Relaxed point defects in Y2Si3O3N4 (P-421m)

Each is one defect in a periodic cell, named by the atoms that it adds and removes. Nearby atoms may have rearranged, and its site needn't be the most stable one. Unless it was free, the lattice is the bulk crystal's, which may come from another functional.

O in place of one Si atom (N32O25Si23Y16, charge -4), loosely relaxed in r2SCAN:
96
Lattice="-7.592 -7.592 0 7.592 -7.592 0 0 -7.592 9.8049" pbc="T T T"
Si 0.041 -15.131 0.028
Si 3.842 -11.351 0.126
O 1.466 -9.353 0.206
Si -2.751 -6.537 0.229
Si -4.91 -8.744 0.257
Si 4.896 -6.521 0.318
O -3.677 -7.781 0.858
N -1.204 -14.53 1.028
N -3.2 -12.644 1.027
N -4.492 -10.198 0.984
N 1.069 -8.179 1.044
N -6.265 -8.118 1.039
O 3.844 -7.568 0.961
N -1.278 -6.805 0.959
N -3.426 -5.234 1.001
O 1.015 -4.854 1.314
O 1.02 -12.349 1.379
O -1.159 -10.387 1.36
N 3.661 -10.297 1.395
O -0.876 -2.842 1.366
Y 1.668 -10.099 2.2
Y 2.536 -6.421 2.311
Y -1.276 -12.628 2.43
Y 5.018 -8.922 2.359
Y -1.368 -5.033 2.397
Y 2.53 -13.893 2.455
Y -6.303 -10.145 2.463
Y -2.53 -8.959 2.519
O -4.777 -8.622 3.524
O 2.833 -8.56 3.54
O -2.78 -6.498 3.519
O -2.792 -14.15 3.555
N 0.619 -6.382 3.819
N -0.465 -16.499 3.907
N 0.467 -13.83 3.874
N 2.576 -12.074 3.926
N -5.067 -11.965 3.851
N -2.481 -10.929 3.899
N 5.099 -10.814 3.945
O 0.125 -11.216 3.985
N -0.869 -8.772 4.017
O -0.018 -3.867 4.016
Si 1.089 -12.442 4.614
Si 1.127 -4.964 4.585
Si -1.104 -10.291 4.658
Si 6.529 -10.294 4.657
Si 0.011 -15.163 4.893
Si -3.813 -11.409 4.903
Si 3.816 -11.405 4.919
Si -0.034 -7.562 4.89
Si 2.72 -16.285 5.177
Si -2.714 -14.089 5.173
Si 4.939 -14.036 5.156
Si 2.67 -8.693 5.151
O 3.92 -15.227 5.675
O -3.858 -15.16 5.808
N 1.342 -15.624 5.896
N -1.304 -14.649 5.916
N -3.237 -12.674 5.943
N -4.368 -10.123 5.902
N 3.201 -10.114 5.896
N 1.213 -8.257 5.862
N -1.206 -6.839 5.913
N 4.36 -12.664 5.96
O -6.541 -12.537 6.214
O 0.962 -12.34 6.248
O -1.035 -17.984 6.286
O -0.997 -10.45 6.29
Y -2.55 -16.493 7.339
Y -1.28 -12.671 7.346
Y 6.339 -12.609 7.335
Y 1.279 -10.121 7.296
Y 2.61 -13.936 7.352
Y -5.059 -13.785 7.384
Y -2.542 -8.834 7.438
Y 1.523 -17.331 7.788
O 3.075 -15.928 8.07
O -4.833 -16.224 8.428
O -2.87 -14.193 8.402
O 4.948 -14.091 8.469
N 0.533 -13.909 8.708
N 2.519 -19.377 8.842
N -2.571 -18.388 8.766
N -0.782 -16.373 8.812
N -6.906 -13.867 8.824
N 2.55 -12.04 8.758
N -2.447 -10.912 8.838
N -0.554 -8.841 8.838
O -0.061 -18.96 8.936
O 0.073 -11.36 8.878
Si -1.164 -17.847 9.54
Si 1.119 -12.528 9.488
Si -1.045 -10.294 9.545
Si 1.114 -19.991 9.55
Si -0.095 -15.117 9.773
Si 3.786 -11.433 9.79

O in place of one Si atom (N32O25Si23Y16, charge -6), loosely relaxed in r2SCAN:
96
Lattice="-7.592 -7.592 0 7.592 -7.592 0 0 -7.592 9.8049" pbc="T T T"
Si -7.53 -7.656 0.014
Si 3.722 -11.325 0.08
Si -0.052 -7.365 0.109
Si -2.826 -6.379 0.165
Si -4.81 -8.747 0.291
Si 4.888 -6.518 0.314
N -1.246 -6.199 0.578
O -3.618 -7.69 0.886
N -1.222 -14.648 0.981
N -3.081 -12.603 0.981
N -6.247 -8.253 1.034
O 3.768 -7.476 0.977
N -3.569 -5.157 1.036
N -4.296 -10.152 1.053
N 3.446 -10.14 1.204
O 1.122 -4.684 1.323
O -0.96 -2.851 1.344
O 1.056 -12.495 1.394
O -1.067 -10.418 1.454
N 0.842 -7.746 1.465
Y 1.401 -9.813 1.924
Y 4.905 -8.898 2.307
Y 2.529 -13.899 2.445
Y -1.198 -12.646 2.367
Y -6.262 -10.161 2.444
Y 2.382 -6.41 2.362
Y -1.418 -4.95 2.382
Y -2.476 -9.041 2.483
O -4.716 -8.619 3.499
O 2.769 -8.568 3.528
O -2.638 -6.513 3.519
O -2.752 -14.191 3.555
N -0.513 -16.463 3.856
N 0.438 -13.832 3.889
N -5.089 -11.863 3.904
N -2.385 -11.005 3.874
N 5.051 -10.765 3.895
N 2.649 -12.273 3.999
O 0.26 -11.18 4.013
N 0.646 -6.32 4.02
O -0.051 -3.822 4.014
N -0.846 -8.784 4.075
Si 1.125 -12.48 4.638
Si 6.481 -10.236 4.625
Si -1.031 -10.332 4.662
Si 1.112 -4.856 4.665
Si 0.003 -15.181 4.882
Si -3.732 -11.423 4.877
Si 3.819 -11.423 4.901
Si -0.022 -7.573 4.977
Si 2.775 -16.273 5.14
Si 2.659 -8.723 5.14
Si -2.685 -14.124 5.168
Si 4.992 -14.027 5.159
O 3.866 -15.126 5.659
N 1.34 -15.735 5.839
O -3.82 -15.222 5.781
N -3.228 -12.704 5.919
N 4.482 -12.617 5.936
N 3.13 -10.171 5.852
N -4.176 -10.075 5.851
N 1.247 -8.242 5.933
N -1.277 -14.661 5.956
N -1.229 -6.933 6.013
O -1.049 -17.911 6.259
O 0.992 -12.404 6.277
O -6.578 -12.31 6.295
O -0.965 -10.511 6.297
Y -5.105 -13.856 7.329
Y 6.288 -12.57 7.339
Y 1.316 -10.179 7.322
Y 2.654 -13.977 7.406
Y -1.299 -12.733 7.416
Y -2.509 -8.844 7.378
Y -2.525 -16.457 7.464
Y 1.662 -17.527 7.585
O 3.082 -16.051 8.055
O -3.056 -14.124 8.352
O -4.767 -16.289 8.461
O 4.883 -14.119 8.458
N 2.467 -19.487 8.765
N -2.431 -18.317 8.763
N -6.768 -14.054 8.839
N 0.818 -13.953 8.767
N 2.616 -11.895 8.755
N -2.5 -10.956 8.814
N -0.546 -8.932 8.804
O 0.052 -11.436 8.873
N -1.091 -16.125 9.13
O -0.38 -19.464 9.174
Si 1.22 -12.483 9.502
Si -1.088 -10.365 9.518
Si 1.089 -20.121 9.555
Si -0.898 -17.803 9.593
O 0.818 -17.569 9.586
Si -3.659 -18.953 9.773

O in place of one Si atom (N32O25Si23Y16, charge +1, atomic moments summing to 0.7 μB), loosely relaxed in r2SCAN:
96
Lattice="-7.592 -7.592 0 7.592 -7.592 0 0 -7.592 9.8049" pbc="T T T"
Si 3.783 -11.395 0.003
Si 3.744 -3.786 0.001
O 0.112 -14.941 0.162
Si -5.009 -8.628 0.215
Si 5.008 -6.465 0.2
Si 2.768 -8.661 0.263
Si -2.717 -6.531 0.265
N -4.625 -10.108 0.937
O -3.839 -7.628 0.896
O 3.991 -7.637 0.863
N -1.044 -14.421 0.968
N -3.159 -12.664 0.989
N 3.204 -10.112 1.012
N 1.37 -8.064 1.012
N -1.297 -7.085 1.004
N -3.213 -5.09 1.001
N -6.391 -7.901 1.062
O -0.97 -2.707 1.348
O -0.99 -10.363 1.389
O 0.951 -4.824 1.367
O 1.012 -12.282 1.457
Y 1.309 -10.048 2.447
Y 2.538 -6.3 2.447
Y -1.266 -5.144 2.426
Y 2.522 -13.839 2.506
Y -1.258 -12.599 2.485
Y -6.365 -10.111 2.463
Y -2.51 -8.859 2.473
Y 5.083 -8.925 2.519
O -2.769 -14.186 3.518
O -4.84 -8.585 3.509
O 2.834 -8.59 3.534
O -2.818 -6.586 3.515
N -0.57 -16.475 3.905
N 0.566 -13.879 3.911
N -5.084 -11.959 3.875
N 2.515 -11.935 3.912
N -2.528 -10.812 3.874
N 5.075 -10.814 3.898
N -0.628 -8.841 3.883
N 0.603 -6.335 3.859
O 0.014 -11.337 4.022
O -0.018 -3.831 4.024
Si -1.121 -10.268 4.636
Si 1.106 -4.924 4.635
Si 1.092 -12.459 4.654
Si 6.496 -10.304 4.656
Si -0.005 -15.175 4.911
Si -3.809 -11.387 4.894
Si 3.794 -11.375 4.92
Si -0.003 -7.584 4.883
Si 2.669 -16.286 5.151
Si -2.696 -14.077 5.159
Si 4.882 -14.078 5.151
Si 2.706 -8.688 5.17
O -3.809 -15.162 5.798
O 3.786 -15.186 5.76
N 1.266 -15.757 5.925
N -1.288 -14.613 5.921
N -3.226 -12.66 5.909
N 4.358 -12.666 5.919
N -4.401 -10.114 5.9
N 3.255 -10.089 5.936
N 1.264 -8.19 5.887
N -1.27 -6.967 5.881
O -0.997 -18.007 6.29
O -6.601 -12.447 6.281
O 0.981 -12.364 6.285
O -1.031 -10.395 6.264
Y 2.472 -13.911 7.349
Y -1.292 -12.694 7.341
Y 6.278 -12.678 7.277
Y 1.275 -10.099 7.308
Y -2.567 -8.895 7.324
Y 1.276 -17.689 7.359
Y -2.496 -16.456 7.365
Y -5.084 -13.919 7.379
O 2.83 -16.153 8.431
O -4.886 -16.111 8.405
O -2.825 -14.221 8.435
O 4.883 -14.196 8.394
N -0.568 -8.997 8.546
N -0.474 -16.513 8.795
N 0.518 -13.911 8.761
N 2.531 -12.069 8.803
N -5.127 -11.952 8.807
N -2.54 -10.81 8.793
O -0.092 -19.079 8.941
N -2.589 -18.267 8.857
O -0.008 -11.407 8.91
N -6.946 -13.977 9.003
Si 1.079 -12.518 9.535
Si -1.105 -10.297 9.523
Si -1.11 -17.878 9.559
Si 1.09 -20.033 9.65
Si 0.028 -15.194 9.799

O in place of one Si atom (N32O25Si23Y16, charge +3, atomic moments summing to 0.8 μB), loosely relaxed in r2SCAN:
96
Lattice="-7.592 -7.592 0 7.592 -7.592 0 0 -7.592 9.8049" pbc="T T T"
Si -7.557 -7.644 0.041
Si -3.782 -11.351 0.054
Si -2.659 -6.419 0.246
O 2.021 -9.338 0.259
Si -4.852 -8.64 0.326
Si 4.787 -6.556 0.313
O -3.748 -7.508 0.904
N -1.199 -6.977 0.95
N -3.154 -12.637 1.03
N 2.972 -10.095 1.042
N 1.263 -8.41 1.009
O 3.663 -7.527 0.972
N 6.259 -7.141 0.989
N -3.177 -4.974 0.983
N -4.277 -10.049 1.071
N -6.272 -8.135 1.091
O 0.993 -12.447 1.412
O -1.046 -10.382 1.425
O 1.05 -4.843 1.414
O -0.989 -2.772 1.443
Y -1.198 -12.857 2.303
Y 4.825 -8.908 2.252
Y -1.19 -5.071 2.357
Y 2.581 -13.913 2.546
Y -6.172 -10.103 2.461
Y -2.474 -8.767 2.454
Y 2.527 -6.363 2.478
Y 1.199 -10.148 2.576
O -2.678 -6.477 3.421
O -2.728 -14.239 3.547
O -4.693 -8.579 3.474
O 2.704 -8.569 3.589
N 0.664 -13.912 3.939
N 2.475 -11.82 3.938
N -0.456 -8.919 3.92
N 0.6 -6.353 3.92
N -5.118 -11.896 3.988
N 5.045 -10.43 3.982
O -0.223 -11.523 4.066
O -0.131 -3.925 4.064
N 0.01 -16.639 4.183
N -2.682 -10.4 4.202
Si 1.092 -12.448 4.682
Si 6.526 -10.328 4.745
Si 1.05 -4.93 4.688
Si -1.042 -10.237 4.764
Si 0.006 -15.09 4.906
Si -3.786 -11.518 4.917
Si 3.795 -11.214 4.935
Si -0.028 -7.588 4.945
Si 4.847 -13.943 5.06
Si 2.815 -16.2 5.174
Si -2.672 -14.147 5.174
Si 2.625 -8.638 5.229
O 3.332 -14.617 5.344
N 1.054 -16.437 5.402
N -3.54 -9.861 5.459
O -3.824 -15.143 5.822
N 4.555 -12.473 5.836
N -1.254 -14.699 5.935
N -3.085 -12.669 5.887
N -1.448 -7.106 5.867
N 3.148 -10.046 6.009
N 1.231 -8.087 6.023
O -6.609 -12.392 6.318
O 0.993 -12.432 6.313
O -0.999 -18.012 6.37
O -0.894 -10.404 6.37
O 2.788 -16.185 7.056
Y -1.23 -12.714 7.324
Y -2.584 -16.527 7.397
Y -5.155 -13.949 7.428
Y 2.675 -13.751 7.411
Y 6.289 -12.678 7.361
Y -2.412 -8.804 7.398
Y 1.149 -17.654 7.503
Y 1.28 -10.07 7.454
O -2.757 -14.132 8.421
O -4.764 -16.137 8.493
O 4.73 -14.204 8.453
N -2.544 -18.389 8.799
N -0.559 -16.514 8.779
N 0.791 -14.009 8.813
N -7.013 -13.941 8.835
N -5.122 -11.926 8.775
N -0.421 -8.957 8.826
N 2.483 -11.853 8.852
N -2.609 -10.575 8.895
O -0.066 -19.042 9.002
O -0.159 -11.576 9.022
Si 1.087 -20.107 9.575
Si -1.139 -17.906 9.587
Si 1.121 -12.525 9.58
Si -1.099 -10.294 9.606
Si 0.019 -15.222 9.728
Si 3.739 -18.945 9.763

O in place of one Si atom (N32O25Si23Y16, charge -1, atomic moments summing to 0.8 μB), loosely relaxed in r2SCAN:
96
Lattice="-7.592 -7.592 0 7.592 -7.592 0 0 -7.592 9.8049" pbc="T T T"
Si -3.791 -11.364 0.007
Si -7.568 -7.585 0.007
Si -4.869 -8.664 0.273
Si -2.658 -6.453 0.276
Si 4.855 -6.533 0.299
O 1.974 -9.412 0.365
O -3.76 -7.556 0.897
N -1.252 -14.595 1.01
N -3.209 -12.64 1.01
N -4.345 -10.079 1.031
N -6.283 -8.138 1.032
O 3.815 -7.574 1.001
N -1.219 -6.994 1.01
N -3.2 -5.014 1.009
N 3.031 -10.095 1.066
N 1.292 -8.355 1.067
O 1.002 -12.382 1.371
O -0.993 -10.389 1.371
O 1.008 -4.772 1.369
O -0.975 -2.788 1.37
Y -1.3 -12.688 2.407
Y -6.295 -10.092 2.438
Y 5.05 -8.808 2.407
Y 2.58 -6.337 2.406
Y -1.257 -5.054 2.44
Y 2.493 -13.905 2.476
Y -2.518 -8.896 2.477
Y 1.248 -10.139 2.583
O -2.791 -14.178 3.543
O -4.8 -8.596 3.506
O -2.771 -6.565 3.483
O 2.795 -8.593 3.561
N 5.05 -10.806 3.834
N 0.581 -6.337 3.833
N -0.6 -16.449 3.868
N 0.589 -13.919 3.878
N -5.062 -11.986 3.867
N 2.492 -11.952 3.905
N -2.532 -10.798 3.88
N -0.565 -8.896 3.905
O -0.043 -11.43 4.036
O -0.001 -3.796 4.013
Si 6.464 -10.28 4.607
Si 1.108 -4.924 4.606
Si 1.087 -12.512 4.663
Si -1.125 -10.301 4.665
Si 0.002 -15.195 4.888
Si -3.81 -11.385 4.889
Si 3.801 -11.377 4.89
Si 0.01 -7.586 4.89
Si 4.915 -14.064 5.123
Si 2.694 -16.285 5.15
Si -2.693 -14.08 5.173
Si 2.699 -8.688 5.188
O 3.814 -15.167 5.678
O -3.789 -15.179 5.812
N 1.273 -15.758 5.885
N -1.266 -14.593 5.909
N -3.209 -12.654 5.91
N 4.398 -12.651 5.884
N -4.373 -10.114 5.885
N 3.222 -10.111 5.924
N 1.276 -8.163 5.924
N -1.264 -6.989 5.883
O -1.098 -17.981 6.236
O -6.593 -12.487 6.235
O 0.97 -12.397 6.289
O -1.01 -10.417 6.29
Y -1.287 -12.673 7.291
Y 6.331 -12.649 7.294
Y -2.5 -16.499 7.353
Y 2.585 -13.963 7.414
Y -5.11 -13.886 7.351
Y 1.284 -10.104 7.36
Y -2.576 -8.802 7.416
Y 1.506 -17.474 7.559
O 2.97 -16.009 8.068
O -4.772 -16.159 8.443
O -2.756 -14.143 8.45
O 4.866 -14.113 8.453
N -2.523 -18.361 8.797
N -0.554 -16.467 8.787
N -6.973 -13.91 8.796
N -5.079 -11.94 8.786
N 2.502 -11.884 8.795
N -0.496 -8.885 8.796
O -0.006 -18.985 8.909
N 0.692 -13.955 8.852
O -0.072 -11.459 8.909
N -2.567 -10.694 8.853
Si 1.094 -20.07 9.536
Si -1.091 -17.886 9.538
Si 1.117 -12.479 9.543
Si -1.091 -10.271 9.544
Si 3.77 -18.964 9.777
Si 0.015 -15.209 9.778

O in place of one Si atom (N32O25Si23Y16, charge -3, atomic moments summing to 0.7 μB), loosely relaxed in r2SCAN:
96
Lattice="-7.592 -7.592 0 7.592 -7.592 0 0 -7.592 9.8049" pbc="T T T"
Si 0.037 -15.148 0.021
Si 3.841 -11.366 0.068
O 1.608 -9.337 0.289
Si -4.901 -8.723 0.269
Si -2.727 -6.5 0.258
Si 4.88 -6.548 0.315
O -3.744 -7.674 0.886
N -1.218 -14.562 1.028
N -3.217 -12.668 1.019
N -4.425 -10.158 1.006
N -6.286 -8.147 1.04
O 3.854 -7.624 0.981
N -1.279 -6.9 0.988
N -3.301 -5.135 1.03
N 1.11 -8.171 1.054
O 0.997 -4.828 1.322
O 1.006 -12.364 1.378
O -1.085 -10.386 1.36
N 3.549 -10.32 1.398
O -0.913 -2.816 1.359
Y 1.443 -10.069 2.294
Y 2.525 -6.426 2.325
Y -1.293 -12.651 2.432
Y 5.067 -8.858 2.405
Y -1.298 -5.067 2.418
Y 2.512 -13.894 2.464
Y -6.292 -10.127 2.458
Y -2.519 -8.92 2.498
O -4.802 -8.613 3.532
O 2.811 -8.56 3.541
O -2.771 -6.542 3.505
O -2.778 -14.177 3.554
N 0.58 -6.356 3.817
N -0.525 -16.478 3.901
N 0.513 -13.869 3.875
N -5.062 -11.986 3.853
N 2.553 -12.041 3.907
N -2.504 -10.88 3.886
N 5.086 -10.827 3.88
N -0.739 -8.817 3.949
O 0.067 -11.297 3.977
O 0.001 -3.833 4.016
Si 1.091 -12.465 4.619
Si -1.107 -10.295 4.641
Si 6.501 -10.296 4.632
Si 1.124 -4.952 4.591
Si 0.007 -15.175 4.904
Si -3.815 -11.402 4.897
Si 3.812 -11.4 4.892
Si -0.02 -7.573 4.885
Si 4.928 -14.053 5.143
Si 2.699 -16.294 5.185
Si -2.704 -14.086 5.176
Si 2.681 -8.691 5.157
O 3.876 -15.209 5.669
O -3.829 -15.172 5.81
N 1.309 -15.671 5.913
N -1.29 -14.623 5.924
N -3.229 -12.668 5.932
N 4.378 -12.66 5.925
N -4.378 -10.129 5.905
N 3.212 -10.115 5.891
N 1.241 -8.213 5.883
N -1.235 -6.914 5.909
O -6.569 -12.534 6.219
O 0.965 -12.348 6.25
O -1.083 -17.997 6.259
O -0.994 -10.43 6.273
Y -2.53 -16.505 7.338
Y -1.283 -12.664 7.323
Y 6.342 -12.626 7.312
Y 1.284 -10.112 7.309
Y 2.601 -13.934 7.355
Y -5.079 -13.823 7.367
Y -2.543 -8.807 7.411
Y 1.55 -17.335 7.784
O 3.069 -15.916 8.073
O -4.809 -16.207 8.439
O -2.849 -14.166 8.432
O 4.934 -14.094 8.47
N 0.545 -13.907 8.731
N 2.528 -19.421 8.84
N -2.553 -18.384 8.783
N -0.695 -16.406 8.794
N -6.916 -13.882 8.823
N 2.529 -11.988 8.77
N -2.49 -10.818 8.824
N -0.531 -8.845 8.809
O -0.034 -18.969 8.924
O 0.021 -11.377 8.875
Si 1.115 -20.014 9.55
Si -1.134 -17.862 9.534
Si 1.102 -12.508 9.494
Si -1.062 -10.272 9.536
Si -0.071 -15.136 9.774
Si 3.792 -11.42 9.801

O in place of one Si atom (N32O25Si23Y16, charge -5, atomic moments summing to 0.7 μB), loosely relaxed in r2SCAN:
96
Lattice="-7.592 -7.592 0 7.592 -7.592 0 0 -7.592 9.8049" pbc="T T T"
Si 0.063 -15.124 0.019
Si -3.735 -11.322 0.014
Si 3.836 -11.349 0.016
O 0.909 -10.471 0.012
Si 0.041 -7.542 0.012
Si -2.719 -6.511 0.241
Si -4.928 -8.723 0.28
Si 4.902 -6.483 0.292
O -3.804 -7.624 0.877
N -1.22 -14.557 1.003
N -3.158 -12.599 0.998
O 3.847 -7.524 0.952
N -1.293 -6.974 0.976
N -3.225 -5.103 0.99
N -4.442 -10.134 1.059
N -6.33 -8.218 1.066
N 3.475 -10.205 1.221
N 1.173 -7.916 1.229
O 0.999 -4.747 1.335
O -0.946 -2.81 1.339
O 1.046 -12.505 1.454
O -1.121 -10.336 1.458
Y 1.451 -9.953 2.099
Y 5.002 -8.863 2.333
Y 2.52 -6.384 2.342
Y 2.482 -13.89 2.446
Y -1.231 -12.617 2.37
Y -1.287 -5.078 2.388
Y -6.315 -10.112 2.458
Y -2.514 -8.915 2.457
O -4.801 -8.605 3.536
O 2.852 -8.54 3.529
O -2.753 -6.543 3.505
O -2.759 -14.149 3.555
N -0.552 -16.459 3.902
N 0.508 -13.862 3.891
N 2.589 -12.113 3.93
N -5.071 -11.947 3.902
N -2.48 -10.885 3.891
N 5.073 -10.819 3.859
N -0.754 -8.793 3.942
N 0.566 -6.319 3.856
O 0.122 -11.259 3.984
O -0.016 -3.814 4.012
Si 1.106 -12.459 4.619
Si -1.08 -10.283 4.624
Si 6.476 -10.277 4.621
Si 1.11 -4.917 4.619
Si 0.002 -15.165 4.906
Si -3.781 -11.391 4.909
Si 3.815 -11.403 4.881
Si -0.02 -7.573 4.882
Si 4.923 -14.058 5.136
Si 2.707 -8.681 5.141
Si 2.702 -16.282 5.177
Si -2.688 -14.075 5.176
O 3.835 -15.165 5.699
O -3.799 -15.177 5.812
N 1.302 -15.699 5.907
N -1.269 -14.593 5.935
N -3.199 -12.656 5.937
N 4.412 -12.648 5.917
N -4.319 -10.094 5.909
N 3.197 -10.124 5.865
N 1.257 -8.207 5.857
N -1.255 -6.961 5.919
O -1.094 -18 6.248
O -6.612 -12.491 6.245
O 0.98 -12.349 6.258
O -0.97 -10.411 6.261
Y 6.335 -12.643 7.245
Y -1.257 -12.645 7.328
Y 1.304 -10.087 7.286
Y -2.451 -16.465 7.426
Y 2.599 -13.925 7.409
Y -5.08 -13.834 7.428
Y -2.537 -8.8 7.416
Y 1.58 -17.401 7.734
O 3.022 -15.962 8.137
O -4.849 -16.227 8.449
O -2.82 -14.203 8.418
O 4.891 -14.088 8.436
N -0.537 -16.401 8.764
N 0.581 -13.85 8.766
N -5.021 -11.924 8.762
N 2.588 -11.942 8.787
N -2.456 -10.832 8.773
N -0.553 -8.809 8.795
N -2.534 -18.111 8.9
N -6.738 -13.919 8.897
O 0.072 -11.323 8.872
O -0.557 -19.528 9.149
Si 1.152 -12.448 9.511
Si -1.057 -10.248 9.515
Si 1.073 -19.892 9.598
Si -0.914 -17.898 9.604

N in place of one Y atom (N33O24Si24Y15, charge -2), loosely relaxed in r2SCAN:
96
Lattice="-7.592 -7.592 0 7.592 -7.592 0 0 -7.592 9.8049" pbc="T T T"
Si 3.788 -3.795 0.004
Si 0.003 -0.01 0.004
Si 2.774 -8.618 0.119
Si -4.908 -8.707 0.279
Si -2.704 -6.504 0.284
Si 4.932 -6.458 0.281
N 1.532 -9.856 0.575
N 3.139 -10.07 0.934
N 1.322 -8.251 0.933
O -3.803 -7.603 0.914
O 3.823 -7.573 0.871
N -1.262 -14.611 1.023
N -3.227 -12.655 1.023
N -4.417 -10.134 1.023
N -6.334 -8.212 1.024
N -1.259 -7.008 1.002
N -3.212 -5.06 1.002
O 0.98 -12.65 1.36
O -1.257 -10.415 1.361
O 1.005 -4.812 1.382
O -1.012 -2.796 1.383
Y -1.186 -12.578 2.449
Y -6.307 -10.106 2.44
Y -1.291 -5.091 2.449
Y 2.456 -13.897 2.516
Y -2.509 -8.937 2.514
Y 5.057 -8.832 2.543
Y 2.56 -6.332 2.54
O 2.98 -8.41 3.542
O -2.75 -14.141 3.576
O -4.806 -8.605 3.557
O -2.723 -6.525 3.562
N -0.6 -16.455 3.923
N 0.44 -13.863 3.914
N -5.065 -11.988 3.921
N -2.472 -10.95 3.916
N 5.068 -10.822 3.904
N 0.567 -6.323 3.901
O 0.003 -3.795 4.018
N 2.623 -12.307 4.079
O 0.121 -11.272 4.073
N -0.911 -8.77 4.076
Si 1.08 -12.475 4.66
Si -1.082 -10.312 4.66
Si 6.487 -10.295 4.657
Si 1.095 -4.904 4.655
Si -0.023 -15.168 4.934
Si -3.779 -11.414 4.933
Si 3.808 -11.439 4.931
Si -0.046 -7.584 4.929
Si 2.69 -8.701 5.105
Si 2.702 -16.28 5.198
Si -2.707 -14.098 5.211
Si 4.94 -14.043 5.195
O -3.811 -15.205 5.85
O 3.824 -15.159 5.775
N 1.284 -15.733 5.93
N -4.344 -10.106 5.93
N 3.172 -10.135 5.864
N 1.258 -8.214 5.865
N -1.298 -14.636 5.98
N -3.249 -12.689 5.98
N 4.462 -12.629 5.996
N -1.238 -6.934 5.995
O -0.991 -17.978 6.288
O -6.588 -12.383 6.286
O 0.939 -12.398 6.319
O -1.006 -10.449 6.319
Y 2.541 -13.833 7.313
Y -1.297 -12.685 7.335
Y 1.273 -10.121 7.306
Y -2.444 -8.849 7.317
Y -2.528 -16.499 7.37
Y -5.108 -13.92 7.367
Y 6.323 -12.663 7.363
Y 1.318 -17.666 7.5
O 2.926 -16.056 8.315
O -4.807 -16.198 8.446
O -2.812 -14.203 8.458
O 4.839 -14.144 8.454
N -2.565 -18.38 8.764
N -0.592 -16.496 8.792
N -6.989 -13.956 8.761
N 0.633 -13.947 8.818
N -5.106 -11.983 8.79
N 2.5 -11.948 8.788
N -2.556 -10.76 8.819
N -0.56 -8.891 8.79
O -0.046 -11.437 8.94
O -0.082 -19.065 8.963
Si 1.077 -20.129 9.564
Si -1.144 -17.907 9.566
Si 1.102 -12.504 9.553
Si -1.114 -10.289 9.554
Si -0.022 -15.216 9.776
Si -3.826 -11.414 9.777

N in place of one Y atom (N33O24Si24Y15, charge -4), loosely relaxed in r2SCAN:
96
Lattice="-7.592 -7.592 0 7.592 -7.592 0 0 -7.592 9.8049" pbc="T T T"
Si 0.019 -15.064 0.017
Si -0.034 -7.503 0.001
Si 3.781 -3.848 0.026
N 1.627 -10.325 0.259
Si 2.524 -8.756 0.25
Si -4.947 -8.728 0.281
Si -2.694 -6.568 0.278
Si 4.88 -6.561 0.321
N 3.128 -10.259 0.818
N 1.438 -7.613 0.846
O 3.921 -7.808 0.893
O -3.863 -7.599 0.915
N -3.065 -5.076 0.946
N -4.445 -10.16 1.014
N -6.366 -8.224 1.025
N 4.305 -5.143 1.047
N -1.251 -14.547 1.061
N -1.325 -7.132 1.086
O 1.012 -12.657 1.41
O -1.252 -10.459 1.361
O 0.897 -4.727 1.384
O -1.047 -2.718 1.37
Y -1.181 -12.607 2.428
Y -6.337 -10.117 2.441
Y 2.516 -6.376 2.424
Y -1.293 -5.122 2.449
Y 2.43 -13.907 2.515
Y -2.496 -8.931 2.488
Y 5.09 -8.825 2.553
O 2.98 -8.439 3.524
O -2.716 -14.172 3.586
O -4.818 -8.6 3.568
O -2.742 -6.526 3.589
N -0.568 -16.474 3.945
N 0.456 -13.876 3.934
N -5.085 -11.952 3.9
N -2.478 -10.942 3.907
N 5.067 -10.824 3.918
N 0.554 -6.328 3.889
N -0.896 -8.773 4.033
O -0.016 -3.813 4.022
N 2.629 -12.301 4.075
O 0.109 -11.288 4.076
Si -1.087 -10.304 4.643
Si 1.1 -4.916 4.638
Si 1.09 -12.475 4.664
Si 6.488 -10.308 4.677
Si -3.788 -11.414 4.917
Si 3.811 -11.448 4.946
Si -0.055 -7.588 4.908
Si -0.02 -15.175 4.957
Si 2.7 -8.701 5.089
Si 2.698 -16.279 5.207
Si -2.705 -14.102 5.217
Si 4.926 -14.042 5.222
O -3.808 -15.219 5.846
O 3.803 -15.151 5.803
N 1.252 -8.228 5.831
N -4.332 -10.103 5.927
N 3.169 -10.136 5.859
N 1.288 -15.727 5.954
N -1.299 -14.644 5.987
N -3.254 -12.69 5.953
N 4.458 -12.631 6.024
N -1.246 -6.959 5.996
O -1.009 -17.978 6.301
O -6.593 -12.418 6.265
O 0.957 -12.379 6.317
O -0.991 -10.403 6.299
Y -1.288 -12.628 7.347
Y 1.279 -10.093 7.253
Y -2.492 -16.469 7.396
Y -5.152 -13.938 7.414
Y 2.491 -13.908 7.404
Y 6.349 -12.702 7.419
Y -2.491 -8.818 7.377
Y 1.385 -17.684 7.552
O -4.855 -16.228 8.448
O 2.853 -16.097 8.397
O -2.8 -14.309 8.459
O 4.807 -14.184 8.479
N 0.27 -13.745 8.746
N -4.911 -12.144 8.702
N -2.413 -10.813 8.738
N 0.637 -21.39 8.845
N -2.575 -18.37 8.803
N -0.558 -16.448 8.846
N 2.521 -12.094 8.832
N -0.631 -8.735 8.796
O -0.103 -19.029 8.881
O 0.131 -11.189 8.949
Si -1.062 -10.182 9.541
Si 1.221 -19.81 9.644
Si -1.122 -17.878 9.567
Si 1.041 -12.466 9.557
Si -3.683 -11.472 9.68
